Relaxed structures: amorphous Zr59Ti23Bi18 oxide

A learned potential made each cell by melting and quenching, and DFT then relaxed it at 0 K.

A cell of the glass, with its volume free (Bi6O65Ti8Zr20), relaxed in r2SCAN+rVV10:
99
Lattice="10.7775 0 0 0 10.7775 0 0 0 10.7775" pbc="T T T"
O 1.519 4.876 0.104
Zr 10.319 4.909 0.164
Zr 2.888 6.271 0.175
Bi 5.62 9.897 0.319
Zr 4.124 2.137 0.542
Zr 9.108 7.893 0.568
Zr 7.889 2.485 0.713
O 3.15 8.322 0.695
O 7.32 6.938 0.789
O 9.147 0.565 0.888
O 4.759 5.662 0.926
O 6 1.216 1.06
Zr 0.466 1.607 1.24
O 9.847 3.154 1.184
O 1.578 10.604 1.406
O 2.247 2.609 1.603
O 10.411 6.532 1.572
O 7.082 4.249 1.655
O 2.644 6.127 2.254
O 4.558 2.836 2.44
Bi 5.044 7.201 2.471
O 9.015 8.805 2.454
O 7.724 1.799 2.766
Zr 8.726 0.027 2.898
Zr 3.008 4.163 2.962
O 10.567 1.073 3.084
O 4.231 0.148 3.177
Ti 5.84 1.621 3.193
O 0.862 4.498 3.169
Zr 0.784 6.607 3.251
Ti 7.145 4.801 3.422
O 6.684 10.188 3.392
O 6.954 6.676 3.456
Bi 1.993 10.716 3.603
O 4.762 5.414 3.748
O 1.774 8.475 3.686
O 8.857 4.652 3.842
O 6.3 3.265 4.107
Bi 10.381 3.387 4.5
O 4.574 7.963 4.584
Bi 8.43 8.002 4.587
O 10.258 6.987 4.685
O 2.689 3.322 4.751
Zr 5.182 10.022 4.8
O 2.325 6.157 4.871
O 8.939 10.289 4.871
O 5.619 1.235 5.074
Ti 2.62 8.031 5.352
Ti 5.113 6.202 5.513
O 0.618 0.285 5.626
O 6.753 5.139 5.612
O 3.128 9.918 5.595
O 0.549 4.562 6.039
Ti 2.346 4.61 5.981
Zr 6.206 3.009 6.108
O 4.452 4.666 6.422
Zr 9.474 0.531 6.493
O 8.04 2.248 6.499
O 6.297 7.37 6.53
O 1.312 8.351 6.551
O 3.707 7.106 6.764
O 5.543 9.935 6.879
Ti 1.52 10.254 6.961
O 8.639 7.661 7.198
O 9.032 5.101 7.277
Ti 7.384 5.958 7.298
O 10.363 2.154 7.422
O 4.917 2.147 7.533
O 2.383 1.056 7.614
Bi 10.507 6.666 7.715
O 2.393 4.103 7.788
O 8.289 10.371 7.803
O 6.652 4.174 7.979
O 10.755 10.291 7.986
Zr 4.399 0.268 8.185
Zr 6.941 8.838 8.155
Zr 8.762 3.299 8.296
Zr 4.361 3.902 8.53
Ti 3.636 7.667 8.473
O 2.873 9.543 8.451
Zr 1.272 2.527 8.578
O 6.945 6.649 8.933
O 10.59 3.898 9.165
O 4.171 5.879 9.237
O 5.119 8.452 9.21
O 6.105 0.002 9.257
O 2.017 7.403 9.399
O 8.393 1.742 9.585
Zr 9.429 10.667 9.625
O 3.089 2.687 9.671
O 9.778 6.573 9.822
O 0.558 1.131 10.022
O 8.007 9.161 10.071
O 8.229 4.241 10.209
O 5.412 3.452 10.328
O 3.775 0.205 10.459
O 10.658 9.181 10.547
Zr 1.942 9.531 10.479
Zr 6.509 5.416 10.565

A cell of the glass, with its volume free (Bi6O65Ti8Zr20), relaxed in r2SCAN+rVV10:
99
Lattice="10.7304 0 0 0 10.7304 0 0 0 10.7304" pbc="T T T"
O 10.246 3.24 0.237
Bi 7.299 0.627 0.284
O 3.233 9.088 0.407
O 5.807 7.819 0.489
O 4.907 1.433 0.556
Zr 8.28 4.473 0.855
O 6.267 4.826 0.944
O 3.431 6.36 0.852
Ti 0.578 1.932 1.008
O 8.452 6.566 1.098
O 9.832 0.818 1.374
O 1.943 0.454 1.467
Zr 4.964 3.219 1.612
O 8.159 9.447 1.586
Zr 10.307 9.541 1.745
O 0.733 5.781 1.838
O 3.047 3.649 1.948
Ti 2.467 5.409 2.065
O 1.334 8.469 2.104
O 7.317 1.361 2.317
Zr 7.089 7.839 2.263
Zr 3.612 8.461 2.32
O 5.149 9.884 2.444
O 0.61 2.491 2.688
O 8.661 3.724 2.666
O 5.139 7.257 2.941
Ti 0.622 7.129 3.242
Zr 9.269 1.761 3.258
O 5.392 4.307 3.329
O 9.796 8.342 3.287
O 2.547 6.598 3.442
O 7.483 6.26 3.543
O 0.192 0.051 3.643
Bi 2.204 0.944 3.602
O 4.783 1.807 3.619
Zr 6.305 0.22 3.718
O 2.973 9.479 4.067
O 6.993 8.92 4.173
Zr 8.709 4.835 4.398
O 10.385 5.951 4.352
O 8.537 0.288 4.469
Zr 5.536 6.087 4.53
O 7.072 2.181 4.743
O 9.804 3.007 4.772
Ti 5.43 3.129 4.851
O 0.919 8.076 5.028
Zr 9.978 9.641 5.109
O 6.911 4.565 5.443
O 4.327 4.731 5.565
O 3.964 7.29 5.654
Ti 2.699 8.55 5.72
O 6.116 10.611 5.879
O 1.711 1.967 5.968
O 9.043 7.961 5.955
Ti 7.204 8.735 6.002
O 6.536 7.047 6.067
Zr 0.284 3.366 6.361
Zr 0.063 6.701 6.447
O 5.149 2.373 6.527
O 9.544 4.96 6.466
O 1.462 5.13 6.455
Zr 7.594 1.43 6.572
O 0.604 10.217 6.56
O 3.427 10.075 6.691
O 8.474 10.189 6.828
O 9.507 1.981 7.144
Zr 3.385 5.698 7.082
O 1.952 7.543 7.256
Zr 2.086 0.635 7.429
Bi 7.429 5.412 7.46
O 6.041 8.875 7.633
Ti 5.147 10.539 7.647
O 7.372 3.184 7.922
O 3.163 3.783 8.002
O 5.38 4.968 8.204
O 6.413 0.974 8.309
O 10.155 7.174 8.335
O 0.42 3.293 8.412
O 3.81 1.176 8.529
Zr 5.161 2.908 8.468
Bi 9.861 9.924 8.54
O 3.766 6.782 8.943
Zr 9.19 2.879 9.071
O 1.797 10.17 9.153
O 6.852 6.769 9.325
Ti 6.242 8.574 9.517
O 7.996 9.027 9.537
O 4.927 9.913 9.506
O 9.162 0.916 9.589
Bi 1.973 4.024 9.735
O 8.904 5.027 9.656
Bi 1.98 7.991 9.715
Zr 8.946 7.144 9.956
O 1.942 2.006 10.277
O 4.359 3.883 10.338
Zr 5.098 5.88 10.266
Zr 3.356 0.334 10.549
O 7.582 2.783 10.599
O 10.354 8.564 10.672

A cell of the glass, with its volume free (Bi6O65Ti8Zr20), relaxed in r2SCAN+rVV10:
99
Lattice="11.0588 0 0 0 11.0588 0 0 0 11.0588" pbc="T T T"
Zr 2.217 0.622 0.046
O 4.295 1.259 0.089
O 8.699 3.777 0.051
O 3.243 9.899 0.582
O 6.72 1.892 0.947
O 3.364 4.754 0.915
Ti 9.96 3.024 0.976
O 6.134 5.751 1.145
O 9.559 1.103 1.173
O 0.465 4.082 1.227
Zr 7.619 0.059 1.261
Zr 7.065 3.923 1.402
O 5.882 8.358 1.458
O 0.881 10.697 1.558
O 2.638 1.832 1.699
Ti 4.758 1.515 1.924
Bi 1.874 8.839 1.887
O 5.239 3.232 2.343
O 5.804 0.111 2.518
O 8.83 3.323 2.462
Bi 1.897 3.505 2.797
Zr 6.567 6.954 2.817
O 8.548 6.208 2.859
Zr 10.586 0.226 3.03
O 8.607 10.818 3.021
O 0.232 2.172 3.476
O 7.76 8.463 3.463
O 10.944 9.037 3.47
O 6.671 4.719 3.561
O 2.944 9.491 3.597
O 4.057 1.741 3.857
O 10.659 5.77 4.109
Zr 9.487 7.598 4.234
Bi 8.768 4.503 4.304
O 1.262 0.044 4.391
O 3.543 4.629 4.411
O 5.394 7.241 4.435
Zr 5.229 3.472 4.488
Bi 7.175 10.174 4.596
O 2.095 7.17 4.667
Zr 3.406 0.101 4.772
O 9.859 0.697 5.099
Zr 1.23 9.047 5.123
O 6.799 2.225 5.178
Zr 3.833 6.367 5.374
O 8.153 6.517 5.534
Zr 0.504 1.666 5.584
O 9.034 9.334 5.588
Zr 0.75 5.855 5.778
O 10.924 7.698 5.834
O 0.476 3.717 5.862
O 5.095 11.019 5.931
O 5.557 5.106 6.078
O 2.47 1.356 6.169
O 2.916 9.603 6.369
Ti 6.636 6.789 6.522
O 6.621 8.716 6.527
O 4.688 2.725 6.593
Ti 9.553 10.667 6.644
O 0.429 10.346 6.705
Ti 6.326 1.484 6.754
O 2.489 5.85 6.941
O 7.783 0.224 6.976
O 4.56 7.357 7.143
O 10.593 5.466 7.403
Zr 4.928 9.452 7.393
O 10.546 1.853 7.464
Ti 3.166 2.084 7.811
Ti 0.01 3.557 7.82
Zr 5.586 4.28 8.016
O 6.841 2.685 8.103
O 1.822 3.286 8.122
O 6.882 5.912 8.062
O 1.177 7.906 8.335
Zr 1.662 9.888 8.292
O 5.695 0.271 8.389
O 9.539 10.173 8.523
Zr 3.079 6.942 8.693
O 2.608 0.661 8.905
O 3.49 9.047 8.916
O 4.366 2.672 9.011
O 4.115 5.178 9.136
O 6.119 8.786 9.132
Zr 7.519 10.27 9.067
Bi 10.693 6.491 9.258
O 10.808 4.205 9.541
O 8.119 1.05 9.831
Zr 5.998 1.769 10.001
O 1.59 6.039 9.976
O 0.798 10.281 10.054
Zr 10.08 0.255 10.292
Bi 1.808 3.942 10.469
O 5.968 3.895 10.519
O 4.145 7.137 10.613
O 0.425 1.768 10.774
O 6.258 10.674 10.806
Zr 4.993 8.994 10.915
Ti 4.713 5.364 11.016
O 8.771 9.91 11.04

A cell of the glass, with its volume free (Bi6O63Ti7Zr20), relaxed in r2SCAN+rVV10:
96
Lattice="10.7405 0 0 0 10.7405 0 0 0 10.7405" pbc="T T T"
Zr 10.239 4.318 0.096
O 9.659 6.197 0.277
O 9.37 1.148 0.688
O 4.328 6.432 0.706
Bi 7.684 6.683 0.788
Zr 7.658 2.31 0.851
Ti 2.586 7.272 0.906
Ti 2.641 2.133 1.008
O 3.224 9.398 1.1
Zr 8.915 9.921 1.062
O 1.536 0.557 1.206
O 6.087 3.877 1.171
O 4.402 1.319 1.279
O 1.012 3.245 1.336
O 3.467 3.773 1.265
O 7.154 0.164 1.392
O 0.947 8.444 1.408
O 1.537 5.815 1.475
O 9.117 3.666 1.645
Zr 5.206 10.136 1.723
O 8.693 7.995 2.262
Bi 10.351 2.076 2.603
O 5.98 8.424 2.567
O 10.284 10.204 2.666
Zr 5.074 2.824 2.78
Zr 4.937 6.59 2.839
Bi 10.659 7.099 2.847
O 3.054 7.475 2.76
Zr 1.899 9.896 2.757
O 7.145 2.377 2.905
Zr 2.249 4.427 3.035
O 2.943 2.304 3.18
O 4.322 4.733 3.223
O 6.891 6.098 3.498
O 5.53 0.557 3.628
O 3.569 9.75 3.889
O 8.075 10.054 4.02
O 0.744 3.398 4.12
O 0.975 8.64 4.179
Ti 7.311 0.999 4.303
Zr 7.349 8.061 4.267
O 1.19 0.548 4.384
O 8.854 4.126 4.376
O 1.755 5.967 4.47
Zr 10.063 10.122 4.732
O 9.277 1.385 4.839
O 5.641 3.203 4.839
O 4.614 6.988 4.761
Zr 2.851 7.792 4.916
O 9.358 8.049 4.937
Ti 2.189 2.029 4.956
Zr 7.106 4.668 5.027
O 3.031 3.873 5.179
O 6.177 8.93 5.519
Zr 4.867 10.456 5.559
O 6.684 0.87 5.921
Zr 9.814 3.201 5.857
O 3.641 1.487 5.977
O 7.683 6.397 6.071
O 3.259 9.244 6.321
O 1.081 2.618 6.442
Zr 1.844 5.042 6.37
Ti 4.567 3.405 6.482
O 10.566 5.103 6.485
O 5.509 5.057 6.686
O 7.994 3.684 6.755
O 2.445 6.898 6.936
Bi 9.593 7.175 6.908
O 10.165 9.858 6.885
O 9.64 1.862 7.68
O 5.601 2.542 7.688
O 3.049 3.856 7.689
O 5.226 10.11 7.734
Ti 6.459 6.296 7.766
O 7.814 7.701 8.121
Zr 3.441 8.418 8.139
Zr 7.68 2.381 8.312
Ti 9.865 0.081 8.383
O 5.243 7.537 8.424
Zr 1.437 2.549 8.451
O 7.961 0.144 8.652
Zr 6.735 9.238 8.901
O 2.831 10.138 8.963
O 0.738 0.746 9.105
O 0.587 4.104 9.145
Bi 4.644 0.917 9.22
O 6.684 5.406 9.286
O 2.226 7.828 9.85
O 8.658 3.353 9.859
O 6.482 1.999 9.974
O 2.783 2.26 9.964
O 10.145 9.638 10.007
Bi 4.783 4.534 10.357
Zr 1.448 9.848 10.378
O 5.431 9.9 10.369
O 7.699 8.603 10.643

A cell of the glass, with its volume free (Bi6O65Ti8Zr20), relaxed in r2SCAN+rVV10:
99
Lattice="10.7852 0 0 0 10.7852 0 0 0 10.7852" pbc="T T T"
O 1.915 3.422 0.055
O 2.801 8.693 0.232
O 9.569 5.053 0.315
Zr 5.588 3.473 0.4
Zr 3.995 6.958 0.441
Zr 3.433 10.678 0.439
O 5.972 7.846 0.476
O 7.344 2.19 0.557
O 4.596 1.715 0.728
O 0.006 7.809 0.783
O 1.559 0.404 0.903
Zr 9.652 9.573 0.885
O 4.119 4.982 1.061
O 9.693 0.902 1.263
Ti 10.409 6.155 1.477
O 1.27 5.706 1.952
Zr 6.036 9.159 2.004
Zr 2.544 4.14 2.135
O 8.149 8.581 2.113
O 4.23 10.388 2.33
O 6.641 0.303 2.383
O 5.612 3.469 2.447
O 4.352 7.661 2.367
Zr 8.225 1.527 2.542
Zr 0.877 1.17 2.603
O 2.837 2.195 2.644
O 0.546 3.261 2.725
O 8.457 3.533 2.741
O 10.489 9.923 2.829
Zr 4.944 1.54 2.872
O 9.486 6.332 3.041
O 6.69 5.941 3.443
Ti 7.999 7.322 3.534
Ti 6.885 4.007 3.746
O 3.324 5.184 3.827
O 9.804 1.52 3.945
O 6.229 8.514 3.887
Zr 4.7 6.727 4.076
O 6.828 2.09 4.186
Zr 10.002 3.629 4.314
O 1.427 0.41 4.418
Bi 1.211 7.041 4.533
O 4.229 1.697 4.745
Zr 10.199 10.308 4.868
O 8.268 10.077 5.014
Bi 3.332 10.433 4.966
O 8.223 4.336 5.111
O 0.154 5.202 5.094
O 3.314 7.892 5.091
O 5.645 4.145 5.231
O 8.189 7.423 5.315
O 0.139 8.588 5.546
Bi 3.418 3.641 5.909
O 5.711 7.083 5.878
Zr 6.74 9.135 5.965
O 5.802 0.186 6.214
Zr 6.333 2.243 6.309
O 10.668 3.09 6.274
Zr 7.223 5.724 6.284
O 1.644 6.389 6.579
O 8.287 1.852 6.676
O 10.606 0.277 6.983
O 2.849 10.647 7.026
Zr 0.294 5.009 7.23
O 4.276 5.22 7.21
O 4.435 2.287 7.273
O 9.135 5.934 7.267
Bi 3.482 7.385 7.365
Ti 9.806 1.979 7.519
O 6.732 4.067 7.552
O 5.234 9.014 7.663
O 7.73 9.12 7.746
Bi 9.754 8.248 7.918
O 1.988 3.952 7.965
Zr 4.707 0.204 8.128
O 6.863 6.448 8.187
Zr 1.254 10.691 8.414
O 1.807 8.661 8.452
O 6.384 1.311 8.621
Ti 5.458 5.035 8.607
O 9.814 3.847 8.671
O 0.797 1.854 8.918
O 0.058 6.534 8.987
O 3.047 0.878 9.349
O 9.072 1.409 9.27
Ti 2.627 2.896 9.277
Zr 8.561 5.555 9.313
O 4.835 6.783 9.339
Zr 6.482 8.322 9.312
O 4.382 3.713 9.519
O 8.484 7.544 9.75
O 10.68 9.659 9.752
Ti 7.507 0.928 9.988
Ti 1.274 7.728 10
O 5.106 10.065 9.994
O 2.355 6.357 10.118
O 6.792 4.754 10.163
Bi 10.411 2.831 10.553
O 7.776 10.008 10.664
